Relaxed structures: I4/mmm TiAl3(112) on R-3c LaAlO3(10-14)

3 cells of TiAl3(112) on 2 of LaAlO3(10-14), with [1-10] along [1-210]; the film is strained by −0.3% and −0.9% in the plane and +0.2% along its normal. The learned potential PET-MAD placed the film on the substrate, for up to three pairs of terminations. DFT then relaxed up to 6 Å on each side of the interface, with the rest of the substrate held and the rest of the film rigid, and the same atoms of each slab alone.

The interface (82 Al, 28 La, 84 O and 18 Ti atoms), relaxed in r2SCAN+rVV10:
212
Lattice="5.3496 0 0 0 15.1165 0 0 0 44.8" pbc="T T F"
O 1.676 3.75 6.745
O 3.669 7.53 6.747
O 1.676 11.308 6.745
O 3.669 15.088 6.747
O 0.037 1.844 7.718
La 2.666 1.843 7.695
La 2.683 5.625 7.694
O 5.315 5.625 7.716
O 0.037 9.402 7.718
La 2.666 9.402 7.695
La 2.683 13.183 7.694
O 5.315 13.184 7.716
Al 0.211 3.741 7.836
Al 5.137 7.52 7.837
Al 0.211 11.3 7.836
Al 5.137 15.078 7.837
O 3.907 3.704 8.845
O 3.907 11.263 8.845
O 1.441 7.483 8.85
O 1.441 15.041 8.85
O 4.159 0.001 9.346
O 1.188 3.781 9.345
O 4.159 7.56 9.346
O 1.188 11.339 9.345
La 0.007 1.851 10.449
O 2.598 1.855 10.422
Al 2.676 3.744 10.428
O 2.753 5.633 10.423
La 5.341 5.63 10.449
Al 2.672 7.523 10.429
La 0.007 9.409 10.449
O 2.598 9.413 10.422
Al 2.676 11.302 10.428
O 2.753 13.191 10.423
La 5.341 13.188 10.449
Al 2.672 15.082 10.429
O 4.128 3.674 11.642
O 1.222 7.453 11.643
O 4.128 11.232 11.642
O 1.222 15.011 11.643
O 3.88 0.045 11.91
O 1.469 3.824 11.91
O 3.88 7.603 11.91
O 1.469 11.382 11.91
O 0.15 1.861 13.104
La 2.675 1.861 13.104
Al 0 3.75 13.104
La 2.675 5.64 13.104
O 5.199 5.64 13.104
Al 0 7.529 13.104
O 0.15 9.419 13.104
La 2.675 9.419 13.104
Al 0 11.309 13.104
La 2.675 13.198 13.104
O 5.199 13.198 13.104
Al 0 15.088 13.104
O 3.937 3.647 14.364
O 1.413 7.427 14.364
O 3.937 11.206 14.364
O 1.413 14.985 14.364
O 4.087 0.081 14.514
O 1.262 3.861 14.514
O 4.087 7.64 14.514
O 1.262 11.419 14.514
La 0 1.868 15.773
O 2.524 1.868 15.773
Al 2.675 3.758 15.773
La 0 5.647 15.773
O 2.825 5.647 15.773
Al 2.675 7.537 15.773
La 0 9.426 15.773
O 2.524 9.426 15.773
Al 2.675 11.316 15.773
La 0 13.205 15.773
O 2.825 13.205 15.773
Al 2.675 15.095 15.773
O 4.087 3.655 17.033
O 1.262 7.434 17.033
O 4.087 11.213 17.033
O 1.262 14.992 17.033
O 3.937 0.088 17.183
O 1.413 3.868 17.183
O 3.937 7.647 17.183
O 1.413 11.426 17.183
O 0.15 1.875 18.443
La 2.675 1.875 18.443
Al 0 3.765 18.443
La 2.675 5.654 18.443
O 5.199 5.654 18.443
Al 0 7.544 18.443
O 0.15 9.434 18.443
La 2.675 9.434 18.443
Al 0 11.323 18.443
La 2.675 13.213 18.443
O 5.199 13.213 18.443
Al 0 15.102 18.443
O 3.908 3.684 19.668
O 1.44 7.459 19.666
O 3.917 11.26 19.69
O 1.446 15.013 19.67
O 4.128 0.062 19.918
O 1.232 3.836 19.894
O 4.106 7.622 19.876
O 1.237 11.43 19.896
La 0.009 1.877 21.102
O 2.584 1.865 21.087
Al 2.681 3.744 21.114
O 2.755 5.641 21.12
La 5.343 5.675 21.084
Al 2.666 7.559 21.099
O 2.585 9.459 21.091
La 5.347 9.452 21.116
Al 2.68 11.347 21.128
O 2.769 13.24 21.144
La 5.344 13.223 21.135
Al 2.658 15.113 21.138
O 4.124 3.662 22.297
O 1.24 7.528 22.283
O 1.168 15.098 22.301
O 4.102 11.305 22.355
O 1.466 3.744 22.642
O 3.879 7.603 22.571
O 1.45 11.402 22.629
O 3.89 0.071 22.709
O 5.34 5.668 23.541
O 0.068 9.419 23.63
Al 5.273 3.833 23.71
La 2.656 5.704 23.741
Al 0.043 7.538 23.707
Al 0.076 0.005 23.815
La 2.652 9.438 23.779
Al 5.301 11.276 23.773
La 2.681 1.921 23.864
La 2.692 13.206 23.87
O 5.294 13.2 23.888
O 0.03 1.954 24.015
O 1.586 0 24.832
O 3.936 3.917 24.967
O 1.434 7.46 24.95
O 3.979 11.212 25.078
Ti 5.122 2.382 26.416
Al 2.663 7.625 26.445
Ti 5.174 12.451 26.509
Al 3.984 4.949 26.568
Al 1.215 15 26.621
Ti 5.331 7.436 26.653
Al 3.963 10.027 26.663
Al 3.957 15 26.696
Al 1.188 4.849 26.762
Al 1.282 10.09 26.756
Al 2.453 2.475 26.916
Al 2.471 12.634 26.907
Ti 2.578 6.013 28.785
Al 5.242 0.988 28.898
Al 3.905 3.5 28.896
Al 1.276 8.523 28.908
Al 3.942 8.525 28.934
Al 5.283 11.06 28.929
Ti 2.574 0.892 28.954
Al 1.205 3.472 29.007
Al 5.255 6.044 28.966
Ti 2.617 11.035 28.974
Al 3.934 13.547 28.975
Al 1.21 13.568 28.995
Al 1.246 2.031 31.221
Al 3.923 2.029 31.22
Ti 5.257 4.549 31.219
Al 2.579 4.551 31.218
Al 1.246 7.07 31.221
Al 3.923 7.068 31.22
Al 2.579 9.589 31.218
Ti 5.257 9.588 31.219
Al 1.246 12.108 31.221
Al 3.923 12.107 31.22
Al 2.579 14.628 31.218
Ti 5.257 14.626 31.219
Al 1.248 0.593 33.506
Al 3.921 0.595 33.507
Ti 2.582 3.113 33.505
Al 5.254 3.115 33.504
Al 1.248 5.632 33.506
Al 3.921 5.634 33.507
Ti 2.582 8.152 33.505
Al 5.254 8.154 33.504
Al 1.248 10.671 33.506
Al 3.921 10.673 33.507
Ti 2.582 13.191 33.505
Al 5.254 13.193 33.504
Al 2.584 1.69 35.752
Ti 5.26 1.66 35.816
Al 1.247 4.188 35.789
Al 3.921 4.187 35.791
Al 2.584 6.729 35.752
Ti 5.26 6.699 35.816
Al 1.247 9.227 35.789
Al 3.921 9.226 35.791
Ti 5.26 11.737 35.816
Al 2.584 11.768 35.752
Al 1.247 14.266 35.789
Al 3.921 14.265 35.791
Ti 2.584 0.25 38.007
Ti 2.584 5.289 38.007
Ti 2.584 10.328 38.007
Al 5.261 0.064 38.117
Al 1.282 2.706 38.066
Al 3.888 2.704 38.069
Al 5.261 5.103 38.117
Al 1.282 7.745 38.066
Al 3.888 7.742 38.069
Al 5.261 10.142 38.117
Al 1.282 12.784 38.066
Al 3.888 12.781 38.069

The strained slab of I4/mmm TiAl3(112) alone (54 Al and 18 Ti atoms), relaxed in r2SCAN+rVV10:
72
Lattice="5.3496 0 0 0 15.1165 0 0 0 25.6" pbc="T T F"
Al 2.57 2.553 6.988
Al 2.57 7.591 6.988
Al 2.57 12.629 6.987
Al 1.194 4.949 7.088
Al 3.946 4.949 7.088
Al 1.193 9.988 7.088
Al 3.946 9.988 7.089
Al 1.194 15.026 7.088
Al 3.946 15.026 7.088
Ti 5.244 2.388 7.164
Ti 5.244 7.427 7.164
Ti 5.245 12.465 7.164
Ti 2.569 0.983 9.326
Ti 2.569 6.022 9.327
Ti 2.57 11.06 9.327
Al 5.244 0.956 9.399
Al 1.227 3.493 9.365
Al 3.912 3.493 9.365
Al 5.244 5.995 9.399
Al 1.227 8.532 9.364
Al 3.912 8.532 9.365
Al 5.245 11.033 9.399
Al 1.227 13.57 9.364
Al 3.912 13.57 9.364
Al 1.234 2.056 11.659
Al 3.91 2.054 11.658
Al 2.566 4.576 11.656
Ti 5.244 4.574 11.657
Al 1.234 7.095 11.659
Al 3.91 7.093 11.658
Al 2.566 9.615 11.656
Ti 5.244 9.613 11.657
Al 1.234 12.134 11.659
Al 3.91 12.132 11.658
Al 2.566 14.654 11.656
Ti 5.244 14.652 11.657
Al 1.235 0.619 13.944
Al 3.908 0.62 13.945
Ti 2.569 3.138 13.943
Al 5.241 3.14 13.942
Al 1.235 5.658 13.944
Al 3.908 5.659 13.945
Ti 2.569 8.177 13.943
Al 5.241 8.179 13.942
Al 1.235 10.696 13.944
Al 3.908 10.698 13.945
Ti 2.569 13.216 13.943
Al 5.241 13.218 13.942
Al 2.571 1.716 16.19
Al 1.234 4.213 16.227
Al 3.908 4.213 16.229
Al 2.571 6.755 16.19
Al 1.234 9.252 16.227
Al 3.908 9.252 16.229
Al 2.571 11.793 16.19
Al 1.234 14.291 16.227
Al 3.908 14.29 16.229
Ti 5.247 1.685 16.254
Ti 5.247 6.724 16.254
Ti 5.247 11.763 16.254
Ti 2.571 0.275 18.445
Ti 2.571 5.314 18.445
Ti 2.571 10.353 18.445
Al 1.269 2.731 18.504
Al 3.875 2.729 18.507
Al 1.269 7.77 18.504
Al 3.875 7.768 18.507
Al 1.269 12.809 18.504
Al 3.875 12.807 18.507
Al 5.248 0.09 18.555
Al 5.248 5.129 18.555
Al 5.248 10.167 18.555

The interface (82 Al, 28 La, 84 O and 18 Ti atoms), relaxed in r2SCAN+rVV10:
212
Lattice="5.3496 0 0 0 15.1165 0 0 0 44.8" pbc="T T F"
O 3.652 3.746 6.739
O 1.693 7.523 6.737
O 3.652 11.305 6.739
O 1.693 15.081 6.737
O 0.055 1.879 7.7
La 2.665 1.887 7.704
La 2.684 5.663 7.703
O 5.296 5.656 7.702
O 0.055 9.438 7.7
La 2.665 9.445 7.704
La 2.684 13.222 7.703
O 5.296 13.215 7.702
Al 5.129 3.759 7.824
Al 0.22 7.539 7.823
Al 5.129 11.318 7.824
Al 0.22 15.097 7.823
O 3.93 0.034 8.881
O 1.417 3.813 8.886
O 3.93 7.592 8.881
O 1.417 11.371 8.886
O 4.14 3.696 9.313
O 1.208 7.476 9.312
O 4.14 11.254 9.313
O 1.208 15.035 9.312
O 2.571 1.865 10.43
Al 2.689 3.753 10.436
O 2.78 5.645 10.428
Al 2.66 7.532 10.435
O 2.571 9.423 10.43
Al 2.689 11.311 10.436
O 2.78 13.204 10.428
Al 2.66 15.09 10.435
La 0.002 1.863 10.452
La 5.347 5.641 10.453
La 0.002 9.421 10.452
La 5.347 13.2 10.453
O 4.055 0.058 11.725
O 1.296 3.838 11.727
O 4.055 7.617 11.725
O 1.296 11.396 11.727
O 3.959 3.661 11.835
O 1.392 7.439 11.837
O 3.959 11.219 11.835
O 1.392 14.997 11.837
O 0.15 1.861 13.11
La 2.675 1.861 13.11
Al 0 3.75 13.11
La 2.675 5.64 13.11
O 5.199 5.64 13.11
Al 0 7.529 13.11
O 0.15 9.419 13.11
La 2.675 9.419 13.11
Al 0 11.309 13.11
La 2.675 13.198 13.11
O 5.199 13.198 13.11
Al 0 15.088 13.11
O 3.937 3.647 14.37
O 1.413 7.427 14.37
O 3.937 11.206 14.37
O 1.413 14.985 14.37
O 4.087 0.081 14.52
O 1.262 3.861 14.52
O 4.087 7.64 14.52
O 1.262 11.419 14.52
La 0 1.868 15.78
O 2.524 1.868 15.78
Al 2.675 3.758 15.78
La 0 5.647 15.78
O 2.825 5.647 15.78
Al 2.675 7.537 15.78
La 0 9.426 15.78
O 2.524 9.426 15.78
Al 2.675 11.316 15.78
La 0 13.205 15.78
O 2.825 13.205 15.78
Al 2.675 15.095 15.78
O 4.087 3.655 17.04
O 1.262 7.434 17.04
O 4.087 11.213 17.04
O 1.262 14.992 17.04
O 3.937 0.088 17.19
O 1.413 3.868 17.19
O 3.937 7.647 17.19
O 1.413 11.426 17.19
O 0.15 1.875 18.45
La 2.675 1.875 18.45
Al 0 3.765 18.45
La 2.675 5.654 18.45
O 5.199 5.654 18.45
Al 0 7.544 18.45
O 0.15 9.434 18.45
La 2.675 9.434 18.45
Al 0 11.323 18.45
La 2.675 13.213 18.45
O 5.199 13.213 18.45
Al 0 15.102 18.45
O 4.024 0.102 19.798
O 4.041 3.665 19.837
O 1.353 3.854 19.765
O 1.326 7.44 19.801
O 4.006 7.638 19.771
O 3.996 11.228 19.77
O 1.325 11.414 19.782
O 1.341 15.033 19.803
Al 2.701 0.004 21.136
La 0.003 1.875 21.148
Al 2.637 3.769 21.145
O 2.789 5.633 21.092
La 5.345 5.647 21.106
Al 2.693 7.517 21.118
O 2.557 9.411 21.119
La 5.343 9.441 21.09
Al 2.655 11.329 21.103
La 0.003 13.217 21.128
O 2.791 13.229 21.098
O 2.57 1.895 21.152
O 1.194 3.854 22.349
O 4.061 0.065 22.419
O 4.075 7.538 22.359
O 1.312 11.408 22.368
O 3.951 11.254 22.499
O 1.417 7.412 22.582
O 1.407 15.069 22.584
O 3.917 3.75 22.686
O 0.129 9.424 23.552
O 5.282 13.179 23.646
Al 5.274 7.6 23.72
La 2.65 9.463 23.739
Al 0.054 11.299 23.727
Al 0.086 3.777 23.834
La 2.677 13.185 23.78
Al 5.291 15.041 23.791
O 0.043 1.846 23.913
La 2.674 1.841 23.882
La 2.693 5.675 23.853
O 5.307 5.721 24.025
O 1.596 3.804 24.857
O 3.954 7.73 24.996
O 1.431 11.265 24.989
O 3.976 15.031 25.108
Ti 5.112 6.197 26.432
Ti 5.182 1.145 26.503
Al 2.657 11.431 26.459
Al 1.216 3.696 26.638
Al 3.988 8.771 26.579
Al 3.96 3.688 26.695
Ti 5.322 11.252 26.656
Al 3.952 13.842 26.678
Al 1.28 13.908 26.748
Al 1.189 8.664 26.781
Al 2.479 1.337 26.93
Al 2.446 6.289 26.91
Ti 2.582 9.826 28.793
Al 5.242 4.8 28.905
Al 3.904 7.311 28.899
Al 1.277 12.337 28.908
Al 3.943 12.339 28.948
Al 5.281 14.873 28.93
Al 3.935 2.244 28.985
Al 1.209 2.264 29.007
Ti 2.574 4.705 28.955
Al 1.206 7.282 29.015
Al 5.258 9.863 28.977
Ti 2.615 14.846 28.984
Al 1.247 0.805 31.228
Al 3.923 0.803 31.227
Al 2.58 3.324 31.225
Ti 5.257 3.322 31.226
Al 1.247 5.843 31.228
Al 3.923 5.842 31.227
Al 2.58 8.363 31.225
Ti 5.257 8.361 31.226
Al 1.247 10.882 31.228
Al 3.923 10.881 31.227
Al 2.58 13.402 31.225
Ti 5.257 13.4 31.226
Ti 2.583 1.887 33.512
Al 5.254 1.889 33.511
Al 1.248 4.406 33.513
Al 3.922 4.408 33.514
Ti 2.583 6.926 33.512
Al 5.254 6.927 33.511
Al 1.248 9.445 33.513
Al 3.922 9.447 33.514
Ti 2.583 11.964 33.512
Al 5.254 11.966 33.511
Al 1.248 14.484 33.513
Al 3.922 14.485 33.514
Ti 5.261 0.433 35.822
Al 2.585 0.464 35.759
Al 1.247 2.962 35.796
Al 3.922 2.961 35.798
Al 2.585 5.503 35.759
Ti 5.261 5.472 35.822
Al 1.247 8.001 35.796
Al 3.922 8 35.798
Al 2.585 10.542 35.759
Ti 5.261 10.511 35.822
Al 1.247 13.04 35.796
Al 3.922 13.039 35.798
Ti 2.585 4.063 38.014
Ti 2.585 9.101 38.014
Ti 2.585 14.14 38.014
Al 1.282 1.48 38.073
Al 3.889 1.477 38.076
Al 5.262 3.877 38.123
Al 1.282 6.519 38.073
Al 3.889 6.516 38.076
Al 5.262 8.916 38.123
Al 1.282 11.557 38.073
Al 3.889 11.555 38.076
Al 5.262 13.955 38.123

The interface (82 Al, 28 La, 84 O and 18 Ti atoms), relaxed in r2SCAN+rVV10:
212
Lattice="5.3496 0 0 0 15.1165 0 0 0 44.8" pbc="T T F"
O 4.331 3.742 6.732
O 4.331 11.3 6.732
O 4.316 7.544 6.775
O 4.316 15.102 6.775
O 2.484 1.871 7.639
O 2.484 9.429 7.639
La 5.292 1.87 7.733
O 2.603 5.635 7.699
La 5.268 5.641 7.697
La 5.292 9.429 7.733
O 2.603 13.194 7.699
La 5.268 13.2 7.697
Al 2.841 3.738 7.822
Al 2.821 7.549 7.844
Al 2.841 11.296 7.822
Al 2.821 15.107 7.844
O 1.249 7.492 8.921
O 1.249 15.05 8.921
O 1.307 3.794 8.997
O 1.307 11.352 8.997
O 3.935 3.668 9.248
O 3.935 11.227 9.248
O 3.873 0.053 9.315
O 3.873 7.611 9.315
Al 5.344 3.751 10.438
La 2.647 5.626 10.436
O 5.26 5.645 10.418
Al 0.007 7.535 10.437
Al 5.344 11.309 10.438
La 2.647 13.185 10.436
O 5.26 13.204 10.418
Al 0.007 15.094 10.437
O 0.126 1.863 10.457
La 2.646 1.879 10.482
O 0.126 9.421 10.457
La 2.646 9.438 10.482
O 1.434 7.44 11.679
O 1.434 14.999 11.679
O 4.011 3.67 11.792
O 1.331 3.849 11.782
O 4.011 11.229 11.792
O 1.331 11.407 11.782
O 4.123 0.06 11.9
O 4.123 7.618 11.9
La 0 1.868 13.113
O 2.524 1.868 13.113
Al 2.675 3.758 13.113
La 0 5.647 13.113
O 2.825 5.647 13.113
Al 2.675 7.537 13.113
La 0 9.426 13.113
O 2.524 9.426 13.113
Al 2.675 11.316 13.113
La 0 13.205 13.113
O 2.825 13.205 13.113
Al 2.675 15.095 13.113
O 4.087 3.655 14.373
O 1.262 7.434 14.373
O 4.087 11.213 14.373
O 1.262 14.992 14.373
O 3.937 0.088 14.523
O 1.413 3.868 14.523
O 3.937 7.647 14.523
O 1.413 11.426 14.523
O 0.15 1.875 15.783
La 2.675 1.875 15.783
Al 0 3.765 15.783
La 2.675 5.654 15.783
O 5.199 5.654 15.783
Al 0 7.544 15.783
O 0.15 9.434 15.783
La 2.675 9.434 15.783
Al 0 11.323 15.783
La 2.675 13.213 15.783
O 5.199 13.213 15.783
Al 0 15.102 15.783
O 3.937 3.662 17.042
O 1.413 7.441 17.042
O 3.937 11.22 17.042
O 1.413 14.999 17.042
O 4.087 0.096 17.193
O 1.262 3.875 17.193
O 4.087 7.654 17.193
O 1.262 11.433 17.193
La 0 1.882 18.452
O 2.524 1.882 18.452
Al 2.675 3.772 18.452
La 0 5.662 18.452
O 2.825 5.662 18.452
Al 2.675 7.551 18.452
La 0 9.441 18.452
O 2.524 9.441 18.452
Al 2.675 11.33 18.452
La 0 13.22 18.452
O 2.825 13.22 18.452
Al 2.675 15.109 18.452
O 4.1 3.671 19.689
O 4.12 11.227 19.682
O 3.975 0.083 19.818
O 1.296 7.476 19.767
O 3.96 7.675 19.841
O 1.307 15.024 19.758
O 1.42 3.863 19.87
O 1.451 11.41 19.921
O 0.125 1.87 21.125
La 2.671 1.881 21.073
Al 5.343 3.789 21.105
La 2.659 5.685 21.136
O 5.225 5.681 21.088
Al 5.33 7.571 21.139
La 2.667 9.445 21.139
La 2.669 13.229 21.129
O 5.258 13.209 21.076
Al 5.342 15.083 21.118
O 0.124 9.465 21.168
Al 5.335 11.344 21.151
O 3.927 3.705 22.318
O 3.826 11.329 22.297
O 4.018 15.115 22.436
O 1.318 7.487 22.526
O 4.021 7.638 22.484
O 1.32 14.982 22.51
O 1.205 3.886 22.553
O 1.205 11.438 22.711
O 2.495 1.899 23.535
Al 2.729 0.074 23.734
La 5.343 1.907 23.712
Al 2.696 3.752 23.694
O 2.746 5.626 23.662
La 5.313 5.67 23.802
Al 2.716 7.501 23.798
Al 2.735 11.346 23.821
La 0.005 9.417 23.874
O 2.588 9.426 23.883
La 5.335 13.281 23.901
O 2.702 13.309 24.048
O 4.278 11.33 24.797
O 3.989 0.274 25.048
O 4.052 3.595 24.989
O 3.991 7.485 25.15
Ti 2.759 13.772 26.444
Al 0.075 3.86 26.474
Ti 2.791 8.683 26.534
Al 4.121 11.237 26.616
Al 3.971 1.114 26.708
Al 1.398 1.201 26.705
Ti 2.747 3.701 26.654
Al 1.409 6.274 26.735
Al 4.089 6.331 26.736
Al 1.502 11.268 26.724
Al 0.149 8.897 26.922
Al 0.129 13.83 26.909
Ti 0.021 2.258 28.814
Al 1.378 4.779 28.949
Al 4.067 4.766 28.946
Al 2.777 12.347 28.912
Al 2.699 2.304 28.985
Ti 0.066 7.281 28.989
Al 2.747 7.312 28.95
Al 1.451 9.811 29.016
Al 4.075 9.8 28.991
Ti 0.104 12.257 28.974
Al 4.078 14.823 28.966
Al 1.428 14.855 28.983
Al 0.069 0.798 31.235
Ti 2.746 0.796 31.236
Al 1.412 3.316 31.237
Al 4.086 3.318 31.238
Al 0.069 5.837 31.235
Ti 2.746 5.835 31.236
Al 1.412 8.355 31.237
Al 4.086 8.356 31.238
Al 0.069 10.876 31.235
Ti 2.746 10.874 31.236
Al 1.412 13.394 31.237
Al 4.086 13.395 31.238
Al 1.411 1.882 33.525
Al 4.087 1.88 33.524
Ti 0.072 4.4 33.523
Al 2.743 4.402 33.522
Al 1.411 6.921 33.525
Al 4.087 6.919 33.524
Ti 0.072 9.438 33.523
Al 2.743 9.44 33.522
Al 1.411 11.96 33.525
Al 4.087 11.958 33.524
Ti 0.072 14.477 33.523
Al 2.743 14.479 33.522
Al 1.411 0.435 35.808
Al 4.086 0.436 35.806
Ti 2.75 2.946 35.833
Al 0.074 2.977 35.769
Al 1.411 5.474 35.808
Al 4.086 5.475 35.806
Al 0.074 8.016 35.769
Ti 2.75 7.985 35.833
Al 1.411 10.513 35.808
Al 4.086 10.514 35.806
Ti 2.75 13.024 35.833
Al 0.074 13.055 35.769
Ti 0.074 1.537 38.025
Ti 0.074 6.576 38.025
Ti 0.074 11.614 38.025
Al 2.751 1.351 38.134
Al 1.378 3.99 38.087
Al 4.121 3.993 38.084
Al 2.751 6.39 38.134
Al 1.378 9.029 38.087
Al 4.121 9.031 38.084
Al 2.751 11.429 38.134
Al 1.378 14.068 38.087
Al 4.121 14.07 38.084
